Relaxed structures from a DFT study of these cases:
- an O vacancy with added 2 Cl near the interface of amorphous Al2O3 on amorphous InGaZnO4
- an O vacancy near the interface of amorphous Al2O3 on amorphous InGaZnO4

They can include metastable forms and reference structures, such as a clean host or a free molecule. Learned potentials proposed many of the starting structures, and made any amorphous part.

A periodic cell (Al52Cl2Ga20In20O157Zn20, charge +2), relaxed in r2SCAN:
271
Lattice="11 0 0 0 11 0 0 0 25.6374" pbc="T T T"
O 7.542 9.482 0.211
O 0.266 9.923 0.233
Ga 8.31 3.732 0.292
In 2.562 3.941 0.489
O 5.636 7.178 0.613
Zn 7.026 0.283 0.747
Zn 3.577 0.547 0.685
Ga 5.696 5.29 1.009
O 8.938 5.329 1.042
In 9.384 9.102 1.002
In 3.524 7.45 1.102
O 5.861 3.246 1.151
In 10.91 6.151 1.151
O 1.367 7.723 1.175
O 3.848 5.319 1.419
O 9.121 2.654 1.59
O 0.414 0.974 1.744
O 3.102 2.201 1.667
Zn 0.02 2.917 1.675
O 3.247 9.911 1.69
Zn 1.387 9.641 1.857
O 0.901 4.543 2.169
O 8.659 10.693 2.321
O 5.765 0.331 2.379
Ga 5.669 2.165 2.548
O 9.566 7.572 2.492
O 6.344 5.595 2.786
Zn 8.376 5.852 2.86
Ga 10.236 0.352 2.982
O 4.156 7.696 3.082
Ga 2.756 2.08 3.444
Zn 8.806 2.917 3.456
O 0.236 9.752 3.466
In 4.149 9.908 3.535
Zn 4.746 4.772 3.737
O 7.064 2.235 3.793
O 0.908 6.728 3.819
O 4.499 2.754 3.881
Ga 1.13 4.868 4.013
Ga 10.581 7.997 3.981
In 7.237 10.965 4.04
O 9.381 4.604 4.148
O 1.374 2.969 4.193
In 5.942 7.332 4.162
Zn 2.761 7.097 4.296
O 2.872 0.51 4.436
O 9.937 1.434 4.432
O 5.9 9.402 4.456
O 3.018 5.14 4.58
O 7.835 6.898 4.861
O 2.804 8.902 5.048
Zn 1.416 10.215 4.963
O 6.051 4.454 5.327
O 8.607 9.957 5.272
Ga 5.802 2.6 5.396
Zn 0.129 2.783 5.648
O 6.506 0.961 5.844
In 8.209 4.995 5.788
O 10.459 8.097 5.793
O 4.819 6.877 5.916
O 0.718 4.831 5.993
In 9.646 0.354 6.322
Zn 2.96 1.026 6.469
In 2.718 4.167 6.483
In 8.432 8.193 6.466
O 4.272 2.545 6.584
O 0.634 10.675 6.649
Zn 0.092 6.5 6.729
In 3.78 8.393 6.804
O 1.641 2.392 7.018
Zn 5.553 5.407 7.014
O 9.888 2.311 7.078
O 4.007 10.537 7.273
O 7.447 3.975 7.413
O 9.14 6.28 7.351
O 1.634 7.641 7.531
O 6.688 8.799 7.479
In 6.208 10.835 7.522
Ga 0.773 9.271 7.816
O 8.322 0.2 8.001
O 4.011 4.656 8.083
In 8.125 2.315 8.418
Ga 4.501 2.732 8.492
O 6.083 1.721 8.624
In 0.305 2.687 8.676
O 10.162 8.999 8.686
Zn 8.244 5.242 8.787
O 6.27 5.953 8.777
O 4.004 8.248 8.852
Ga 3.63 10.485 9.149
In 6.02 8.029 9.32
O 1.861 9.856 9.274
O 3.408 1.401 9.356
Zn 2.32 7.379 9.431
O 9.38 3.634 9.52
O 1.686 3.651 9.829
O 10.623 1.045 9.871
Ga 4.766 5.287 9.936
O 5.355 10.287 9.895
In 9.037 10.543 9.865
Ga 10.355 7.969 10.237
O 4.728 3.45 10.283
O 0.62 6.74 10.296
O 7.802 8.716 10.278
O 8.556 7.419 10.362
O 7.972 1.226 10.625
Zn 6.006 1.314 10.553
Zn 1.034 10.931 10.618
O 3.24 6.193 10.694
Ga 2.953 2.645 10.886
O 5.668 6.602 11.105
In 9.562 2.336 11.383
In 1.312 5.077 11.404
O 10.338 9.5 11.37
O 2.042 1.165 11.664
O 3.17 9.091 11.776
Zn 4.829 10.204 11.922
Zn 7.328 7.063 12
Ga 4.194 7.43 11.971
Cl 8.285 4.896 12.126
O 10.875 3.652 12.156
O 5.238 1.02 12.28
O 2.776 3.859 12.316
O 5.662 8.602 12.59
O 10.227 1.026 12.964
Ga 1.083 1.252 13.206
Ga 9.939 9.084 13.175
O 8.295 8.124 13.286
Cl 5.62 3.893 13.437
Ga 2.259 9.1 13.37
O 3.417 6.951 13.541
O 0.61 8.195 13.467
O 0.847 5.478 13.635
Zn 3.514 4.94 13.664
Ga 6.149 1.36 13.806
Al 0.078 3.94 13.88
O 7.798 2.22 13.988
O 1.614 10.721 14.033
Ga 6.701 8.765 14.085
Al 7.933 4.011 14.195
O 1.073 2.604 14.397
O 6.576 10.553 14.442
Al 0.697 6.868 14.654
O 9.643 9.957 14.733
O 9.591 3.901 14.867
In 9.386 1.04 14.957
O 3.179 9.12 15.039
O 7.495 5.526 15.074
Al 3.701 7.444 15.399
O 5.805 7.639 15.375
O 4.165 5.677 15.547
O 5.445 1.511 15.562
O 10.245 7.185 15.585
O 2.003 6.743 15.787
Al 2.093 10.381 15.77
O 3.104 3.444 15.864
Al 5.875 5.745 15.917
Al 8.695 6.477 16.085
Al 6.339 0.081 16.151
Al 1.447 2.534 16.174
Al 9.936 8.935 16.163
O 2.309 1.009 16.345
Al 2.476 5.067 16.284
O 0.752 4.281 16.428
O 8.256 8.228 16.406
O 0.594 9.59 16.434
O 8.054 0.296 16.489
O 10.613 1.912 16.511
Al 4.631 2.808 16.486
O 5.851 4.098 16.743
Al 9.953 3.627 16.758
O 5.582 9.722 16.919
Al 6.597 8.208 17.042
O 8.999 5.161 17.237
O 8.174 2.845 17.281
O 6.728 6.372 17.442
O 3.979 7.653 17.372
Al 7.353 4.346 17.662
O 2.801 10.148 17.671
Al 4.236 9.275 17.947
Al 8.038 1.248 17.959
O 4.315 1.998 17.999
O 2.638 5.223 18.017
Al 2.686 1.06 18.203
O 1.602 2.562 18.158
Al 1.048 9.576 18.152
Al 2.798 6.89 18.471
O 6.513 0.578 18.601
O 10.362 3.506 18.602
Al 1.179 4.323 18.643
O 10.225 9.094 18.568
O 1.437 7.96 18.671
Al 10.976 1.81 18.78
O 6.824 8.488 18.798
O 0.947 0.199 18.883
O 9.422 0.866 18.931
O 0.152 5.768 18.903
Al 7.267 6.772 19.24
Al 9.514 5.051 19.288
Al 10.74 7.437 19.339
O 7.522 4.738 19.379
O 8.995 6.836 19.417
Al 5.15 1.516 19.515
O 4.606 9.322 19.702
Al 9.53 10.286 19.709
O 3.413 0.838 19.917
Al 6.424 9.944 19.864
O 3.516 6.764 20.068
O 1.877 4.277 20.394
O 5.995 6.38 20.409
O 0.512 1.896 20.539
O 6.036 2.797 20.476
O 8.036 10.193 20.552
Al 1.018 0.18 20.786
Al 6.186 4.609 20.819
O 5.651 0.347 20.893
Al 4.903 7.747 20.855
O 2.097 9.745 20.874
O 9.83 4.701 21.001
Al 3.791 10.426 21.013
Al 2.982 5.467 21.125
O 0.151 7.458 21.062
O 10.496 10.33 21.13
Al 1.343 3.024 21.524
O 6.265 8.779 21.516
O 4.414 4.548 21.656
Al 6.641 1.659 21.842
Al 1.702 8.171 21.817
Al 0.115 5.772 21.883
O 3.655 8.331 22.062
O 1.888 6.3 22.233
Al 7.643 9.633 22.189
O 8.297 2.341 22.262
O 7.223 4.849 22.316
Al 8.9 4.19 22.423
O 2.724 2.446 22.524
O 1.04 0.435 22.593
O 0.506 4.002 22.689
O 3.921 10.964 22.79
Al 4.17 3.357 22.937
Al 10.647 10.227 22.922
O 9.099 9.078 23.038
O 7.04 0.117 23.058
O 5.636 2.385 23.147
O 9.814 5.923 23.14
Al 2.508 0.855 23.343
O 0.803 8.847 23.311
O 5.043 6.471 23.544
Al 6.589 5.772 23.692
Al 4.151 7.931 23.681
Al 9.287 7.448 23.782
Al 5.393 10.851 23.788
Al 8.718 1.706 23.878
O 10.025 0.542 24.213
O 9.345 3.528 24.215
O 7.584 7.17 24.207
O 5.354 9.146 24.278
Al 0.117 3.961 24.364
O 4.076 3.493 24.701
O 2.836 8.037 24.82
O 2.171 0.541 25
Al 5.735 2.649 25.023
Al 1.048 8.39 25.039
O 6.689 4.608 25.064
O 7.527 1.967 25.195
O 1.017 5.189 25.223
O 10.274 7.663 25.243
Al 6.542 8.221 25.202
O 5.229 0.827 25.274
O 0.638 2.608 25.374
Al 0.463 0.766 25.509

A periodic cell (Al52Cl2Ga20In20O157Zn20), relaxed in r2SCAN:
271
Lattice="11 0 0 0 11 0 0 0 25.6374" pbc="T T T"
O 7.563 9.489 0.231
O 0.281 9.928 0.234
Ga 8.303 3.749 0.314
In 2.561 3.956 0.502
Zn 6.988 0.272 0.737
Zn 3.575 0.554 0.712
O 5.706 7.194 0.681
In 9.405 9.106 1.035
Ga 5.69 5.303 1.069
O 8.956 5.33 1.092
In 3.575 7.509 1.104
O 5.836 3.248 1.174
In 10.931 6.158 1.168
O 1.39 7.73 1.158
O 3.836 5.383 1.335
O 9.094 2.668 1.617
O 0.405 0.985 1.745
O 3.103 2.208 1.684
Zn 10.995 2.916 1.663
O 3.298 9.883 1.688
Zn 1.429 9.649 1.846
O 0.916 4.516 2.167
O 5.789 0.307 2.384
O 8.724 10.656 2.398
O 9.606 7.561 2.521
Ga 5.72 2.143 2.563
O 6.381 5.572 2.856
Zn 8.424 5.829 2.938
Ga 10.301 0.337 3.044
O 4.279 7.718 3.09
Ga 2.82 2.055 3.472
Zn 8.811 2.917 3.498
O 0.314 9.747 3.466
In 4.207 9.915 3.561
O 1.011 6.739 3.728
O 7.103 2.152 3.805
O 4.566 2.732 3.904
Zn 4.942 4.745 3.951
Ga 1.27 4.898 3.979
Ga 10.671 7.984 3.974
In 7.328 10.951 4.105
O 9.362 4.578 4.241
In 6.04 7.362 4.242
O 1.516 3.022 4.256
Zn 2.854 7.116 4.264
O 2.889 0.47 4.41
O 10.016 1.474 4.455
O 5.971 9.429 4.505
O 3.148 5.18 4.553
O 7.926 6.933 4.964
Zn 1.47 10.149 5.015
O 2.9 8.878 5.052
O 8.718 10.034 5.401
Ga 5.803 2.494 5.46
O 6.186 4.319 5.492
Zn 0.109 2.904 5.597
O 10.625 8.136 5.771
O 0.814 4.903 5.931
In 8.291 5.039 5.945
O 6.696 0.976 5.951
O 4.992 6.841 6.015
In 9.687 0.516 6.43
In 2.765 4.085 6.395
Zn 2.882 0.949 6.63
O 4.239 2.405 6.55
In 8.642 8.256 6.587
O 0.691 10.744 6.666
Zn 0.291 6.562 6.776
In 3.876 8.34 6.846
O 1.557 2.418 7.003
O 9.759 2.588 7.013
O 4.171 10.477 7.162
Zn 5.613 5.385 7.255
O 9.372 6.329 7.366
O 1.783 7.774 7.478
In 6.378 10.864 7.646
O 6.991 8.85 7.74
O 7.452 4.392 7.753
Ga 0.766 9.317 7.842
O 3.976 4.53 8.004
O 8.445 0.417 8.153
In 8.112 2.556 8.513
Ga 4.416 2.722 8.508
O 6.095 1.885 8.631
In 0.256 2.918 8.624
O 10.075 9.088 8.598
O 4.196 8.429 8.938
Zn 8.485 5.535 8.996
Ga 3.847 10.345 9.036
O 3.354 1.226 9.148
O 5.887 6.131 9.062
O 1.951 9.841 9.236
Zn 2.331 7.743 9.493
O 9.507 3.837 9.591
In 6.275 8.117 9.585
O 10.928 1.151 9.67
O 1.731 3.759 9.77
O 5.633 10.415 9.803
O 0.527 6.901 9.852
In 9.367 10.878 9.998
Zn 1.657 0.53 10.13
O 8.247 7.129 10.14
Ga 9.984 7.866 10.089
O 4.589 3.45 10.324
Ga 4.728 5.33 10.262
Zn 6.154 1.356 10.538
O 8.115 1.518 10.594
O 3.216 6.475 10.667
Ga 2.922 2.973 11.064
In 1.189 5.323 11.098
O 9.855 9.321 11.306
In 9.332 2.907 11.61
O 2.219 1.413 11.729
O 5.568 6.159 11.741
O 3.152 9.248 11.772
Zn 4.72 10.371 11.89
Zn 7.536 6.284 12.042
Ga 4.22 7.513 11.98
O 5.716 8.716 12.101
O 5.276 1.119 12.197
O 0.079 3.812 12.198
O 2.71 4.367 12.203
Cl 10.157 6.4 12.347
O 8.045 4.397 12.377
O 10.157 1.24 12.831
Ga 1 1.314 13.111
Ga 9.789 8.737 13.098
O 8.077 7.87 13.249
Ga 2.274 9.156 13.391
Cl 5.375 3.785 13.601
O 3.346 7.283 13.585
O 0.657 8.263 13.619
Zn 3.405 5.231 13.671
Ga 6.064 1.498 13.786
Ga 6.556 8.7 13.805
Al 0.216 4.029 13.939
O 1.538 10.801 13.984
O 7.756 2.216 14.07
Al 7.981 4.027 14.085
O 1.302 5.359 14.344
O 6.417 10.49 14.258
O 1.092 2.598 14.396
O 9.527 9.878 14.53
In 9.36 0.988 14.837
O 9.639 3.984 14.815
Al 0.77 6.974 14.831
O 7.429 5.492 15.02
O 3.163 9.286 15.107
O 5.72 7.689 15.264
O 5.366 1.466 15.548
O 4.064 5.765 15.487
Al 3.702 7.594 15.466
O 10.194 7.186 15.574
Al 1.963 10.45 15.732
Al 5.796 5.714 15.839
O 3.02 3.462 15.935
Al 6.284 0.005 15.954
Al 8.62 6.462 16.044
Al 9.825 8.956 16.02
O 2.012 6.995 16.058
Al 1.391 2.53 16.191
Al 2.329 5.117 16.166
O 7.98 0.234 16.394
O 2.257 1.018 16.382
O 10.53 1.89 16.412
O 8.201 8.222 16.382
O 0.443 9.675 16.426
Al 4.548 2.791 16.474
O 0.662 4.239 16.594
Al 9.872 3.586 16.73
O 5.753 4.105 16.735
O 5.544 9.763 16.895
Al 6.518 8.22 16.979
O 8.088 2.803 17.237
O 8.917 5.134 17.2
O 6.661 6.39 17.359
O 4.053 7.71 17.388
Al 7.282 4.311 17.614
O 2.713 10.152 17.727
Al 7.981 1.184 17.879
O 2.583 5.237 17.941
Al 4.2 9.348 17.942
O 4.278 1.968 18.005
Al 0.949 9.58 18.149
Al 2.628 1.051 18.229
O 1.518 2.519 18.205
Al 2.736 6.918 18.332
Al 1.123 4.329 18.543
O 10.243 3.466 18.61
O 6.506 0.559 18.666
O 1.373 7.968 18.665
O 10.181 9.088 18.652
O 6.768 8.495 18.76
O 0.869 0.186 18.942
O 9.36 0.845 18.895
Al 10.91 1.812 18.858
O 0.085 5.749 18.909
Al 7.205 6.775 19.172
O 7.443 4.731 19.334
Al 9.448 5.029 19.269
Al 10.682 7.428 19.334
O 8.929 6.813 19.394
Al 5.125 1.516 19.518
O 4.577 9.365 19.7
Al 9.501 10.297 19.738
Al 6.405 9.965 19.839
O 3.362 0.862 19.95
O 3.466 6.788 19.973
O 1.847 4.268 20.341
O 5.953 6.389 20.377
O 5.994 2.804 20.492
O 0.452 1.889 20.604
O 8.003 10.184 20.57
Al 0.986 0.171 20.823
Al 6.148 4.624 20.799
Al 4.854 7.762 20.78
O 5.604 0.356 20.922
O 2.081 9.746 20.918
O 9.767 4.702 20.998
Al 2.945 5.484 21.028
Al 3.772 10.452 21.02
O 0.091 7.46 21.064
O 10.448 10.358 21.177
Al 1.337 3.045 21.503
O 6.22 8.772 21.511
O 4.371 4.579 21.637
Al 6.603 1.665 21.849
Al 1.671 8.152 21.801
Al 0.075 5.766 21.853
O 3.639 8.269 22.05
O 1.856 6.286 22.174
Al 7.601 9.618 22.192
O 8.264 2.341 22.277
O 7.183 4.856 22.318
Al 8.859 4.186 22.423
O 2.708 2.453 22.522
O 1.026 0.413 22.64
O 0.486 4.009 22.673
O 3.896 10.947 22.815
Al 4.147 3.388 22.931
Al 10.618 10.219 22.95
O 7.013 0.114 23.067
O 9.804 5.919 23.15
O 9.062 9.076 23.058
O 5.615 2.412 23.155
O 0.767 8.816 23.314
Al 2.497 0.868 23.359
O 5.025 6.438 23.646
Al 6.582 5.763 23.721
Al 4.156 7.915 23.669
Al 9.289 7.449 23.792
Al 5.374 10.835 23.796
Al 8.694 1.708 23.892
O 9.996 0.54 24.237
O 9.322 3.533 24.221
O 7.586 7.159 24.219
O 5.368 9.127 24.285
Al 0.099 3.974 24.35
O 4.054 3.486 24.702
O 2.849 8.073 24.813
O 2.172 0.571 25.024
Al 5.715 2.659 25.034
Al 1.056 8.388 25.039
O 6.697 4.607 25.101
O 7.507 1.967 25.211
O 1.001 5.192 25.223
Al 6.563 8.218 25.221
O 5.216 0.824 25.275
O 10.267 7.667 25.263
O 0.608 2.616 25.366
Al 0.454 0.774 25.514

A periodic cell (Al52Cl2Ga20In20O157Zn20), relaxed in r2SCAN:
271
Lattice="11 0 0 0 11 0 0 0 25.6374" pbc="T T T"
O 7.573 9.492 0.237
O 0.29 9.932 0.247
Ga 8.3 3.762 0.317
In 2.569 3.968 0.486
Zn 6.979 0.276 0.711
Zn 3.573 0.554 0.705
O 5.717 7.193 0.677
Ga 5.696 5.307 1.073
O 8.965 5.336 1.109
In 3.585 7.519 1.087
In 9.414 9.11 1.051
O 5.848 3.25 1.171
In 10.94 6.166 1.188
O 1.396 7.732 1.158
O 3.841 5.392 1.327
O 3.107 2.231 1.645
O 9.088 2.669 1.609
Zn 10.988 2.921 1.647
O 3.332 9.836 1.614
O 0.415 0.997 1.748
Zn 1.459 9.653 1.853
O 0.914 4.506 2.184
O 5.804 0.306 2.36
O 8.759 10.65 2.425
O 9.622 7.572 2.545
Ga 5.744 2.14 2.56
O 6.391 5.563 2.861
Zn 8.442 5.834 2.959
Ga 10.337 0.334 3.06
O 4.293 7.71 3.079
Ga 2.824 2.059 3.431
Zn 8.812 2.905 3.491
O 0.355 9.755 3.485
In 4.248 9.904 3.5
O 1.015 6.746 3.728
O 7.115 2.131 3.809
O 4.571 2.727 3.888
Zn 4.948 4.738 3.953
Ga 1.291 4.905 3.978
Ga 10.697 8.01 3.993
In 7.35 10.948 4.107
O 2.9 0.415 4.196
Zn 2.855 7.136 4.248
In 6.048 7.351 4.236
O 1.586 3.033 4.316
O 9.358 4.554 4.26
O 10.048 1.479 4.466
O 6.004 9.416 4.47
O 3.162 5.205 4.553
O 7.935 6.915 4.964
O 2.931 8.883 5.05
Zn 1.563 10.228 5.004
O 8.734 10.046 5.428
Ga 5.747 2.46 5.466
O 6.162 4.281 5.505
Zn 0.074 2.945 5.585
O 10.631 8.143 5.797
O 6.655 0.953 5.945
O 0.805 4.906 5.912
In 8.267 5.017 5.95
O 5.034 6.842 6.03
In 9.719 0.522 6.447
In 2.752 4.041 6.35
O 4.176 2.35 6.551
In 8.636 8.249 6.586
O 0.755 10.756 6.679
Zn 0.275 6.543 6.773
In 3.883 8.324 6.837
Zn 2.767 0.947 6.963
O 1.484 2.454 7.042
O 9.722 2.595 7.014
O 4.157 10.447 7.193
Zn 5.596 5.372 7.261
O 9.357 6.316 7.37
O 1.79 7.742 7.473
In 6.356 10.852 7.643
O 7.43 4.386 7.762
O 6.988 8.844 7.751
Ga 0.766 9.281 7.81
O 3.952 4.513 7.975
O 8.43 0.411 8.149
In 8.087 2.546 8.508
Ga 4.404 2.732 8.502
O 6.069 1.874 8.636
O 10.077 9.085 8.584
In 0.211 2.948 8.651
O 4.197 8.383 8.946
Zn 8.461 5.531 9
O 3.298 1.201 9.071
O 5.878 6.096 9.085
Ga 3.84 10.284 9.065
O 1.941 9.811 9.234
Zn 2.321 7.699 9.473
O 9.47 3.834 9.608
In 6.271 8.089 9.582
O 10.916 1.144 9.653
O 1.705 3.772 9.788
O 0.51 6.889 9.85
O 5.606 10.408 9.822
In 9.353 10.874 9.99
Zn 1.631 0.499 10.129
O 8.237 7.128 10.143
Ga 9.975 7.866 10.078
O 4.552 3.434 10.322
Ga 4.715 5.316 10.289
Zn 6.141 1.345 10.543
O 8.099 1.51 10.595
O 3.201 6.463 10.682
Ga 2.884 2.98 11.073
In 1.171 5.33 11.123
O 9.846 9.318 11.299
In 9.308 2.899 11.624
O 2.202 1.402 11.713
O 5.552 6.147 11.764
O 3.149 9.25 11.773
Zn 4.724 10.364 11.906
Ga 4.209 7.513 11.985
Zn 7.523 6.284 12.054
O 5.71 8.705 12.113
O 5.266 1.117 12.204
O 0.061 3.804 12.204
O 2.695 4.363 12.221
O 8.029 4.398 12.384
Cl 10.143 6.398 12.351
O 10.148 1.231 12.83
Ga 0.99 1.31 13.109
Ga 9.782 8.74 13.094
O 8.071 7.87 13.252
Ga 2.268 9.155 13.392
Cl 5.366 3.779 13.608
O 3.334 7.283 13.588
O 0.649 8.263 13.614
Zn 3.403 5.231 13.68
Ga 6.059 1.493 13.791
Ga 6.551 8.698 13.814
Al 0.207 4.026 13.943
O 1.535 10.801 13.983
O 7.752 2.214 14.067
Al 7.971 4.026 14.092
O 1.289 5.36 14.341
O 6.41 10.489 14.264
O 1.086 2.594 14.395
O 9.522 9.878 14.529
In 9.356 0.987 14.841
O 9.63 3.98 14.818
Al 0.762 6.975 14.828
O 7.422 5.494 15.022
O 3.158 9.287 15.107
O 5.714 7.688 15.268
O 4.059 5.766 15.49
Al 3.694 7.595 15.469
O 5.364 1.467 15.554
O 10.187 7.188 15.573
Al 1.96 10.451 15.733
Al 5.791 5.717 15.845
O 3.015 3.464 15.933
Al 6.279 0.005 15.962
Al 8.614 6.463 16.046
Al 9.82 8.957 16.02
O 2.004 6.995 16.055
Al 1.387 2.53 16.191
Al 2.32 5.118 16.168
O 7.978 0.234 16.395
O 2.255 1.02 16.381
O 10.527 1.89 16.413
O 8.195 8.225 16.381
O 0.438 9.677 16.425
Al 4.543 2.793 16.477
O 0.656 4.239 16.591
Al 9.866 3.587 16.732
O 5.749 4.107 16.738
O 5.538 9.761 16.896
Al 6.514 8.222 16.982
O 8.084 2.804 17.235
O 8.913 5.135 17.2
O 6.658 6.391 17.361
O 4.045 7.71 17.388
Al 7.278 4.312 17.617
O 2.708 10.153 17.724
Al 7.978 1.186 17.88
O 2.577 5.238 17.94
Al 4.193 9.348 17.942
O 4.272 1.971 18.006
Al 0.944 9.581 18.149
Al 2.624 1.052 18.23
O 1.514 2.521 18.203
Al 2.732 6.918 18.336
Al 1.119 4.329 18.545
O 10.239 3.467 18.61
O 6.5 0.559 18.661
O 1.369 7.968 18.663
O 10.178 9.089 18.651
O 6.767 8.496 18.76
O 0.866 0.188 18.94
O 9.357 0.846 18.895
Al 10.906 1.814 18.858
O 0.081 5.75 18.907
Al 7.204 6.777 19.174
O 7.444 4.731 19.335
Al 9.445 5.03 19.272
Al 10.68 7.43 19.335
O 8.927 6.815 19.394
Al 5.121 1.516 19.518
O 4.573 9.364 19.697
Al 9.498 10.299 19.738
Al 6.401 9.965 19.839
O 3.358 0.858 19.948
O 3.465 6.788 19.972
O 1.843 4.271 20.341
O 5.951 6.388 20.375
O 5.997 2.803 20.488
O 0.45 1.893 20.602
O 8 10.187 20.568
Al 0.983 0.173 20.822
Al 6.147 4.624 20.799
Al 4.853 7.762 20.779
O 5.602 0.356 20.918
O 2.074 9.745 20.913
O 9.767 4.705 21.001
Al 2.943 5.484 21.028
Al 3.766 10.446 21.019
O 0.09 7.461 21.064
O 10.445 10.362 21.175
Al 1.334 3.047 21.504
O 6.22 8.771 21.507
O 4.371 4.578 21.629
Al 6.606 1.662 21.847
Al 1.667 8.155 21.805
Al 0.075 5.769 21.856
O 3.639 8.278 22.044
O 1.857 6.29 22.174
Al 7.6 9.617 22.19
O 8.268 2.341 22.276
O 7.183 4.858 22.317
Al 8.857 4.187 22.423
O 2.708 2.456 22.518
O 1.025 0.417 22.635
O 0.488 4.014 22.676
O 3.892 10.947 22.81
Al 4.151 3.388 22.923
Al 10.615 10.223 22.95
O 7.008 0.111 23.061
O 5.618 2.414 23.148
O 9.062 9.079 23.056
O 9.809 5.924 23.154
O 0.762 8.82 23.316
Al 2.495 0.872 23.355
O 5.028 6.44 23.631
Al 6.585 5.769 23.719
Al 4.158 7.916 23.662
Al 9.294 7.455 23.797
Al 5.37 10.835 23.789
Al 8.702 1.716 23.894
O 9.997 0.541 24.238
O 9.319 3.541 24.221
O 7.588 7.166 24.215
O 5.369 9.128 24.285
Al 0.095 3.983 24.352
O 4.064 3.5 24.691
O 2.843 8.058 24.795
O 2.17 0.576 25.018
Al 5.717 2.662 25.028
Al 1.057 8.391 25.043
O 6.704 4.615 25.101
O 7.507 1.968 25.203
O 0.997 5.193 25.235
Al 6.571 8.225 25.223
O 5.213 0.83 25.262
O 10.267 7.673 25.271
O 0.598 2.617 25.358
Al 0.456 0.775 25.517
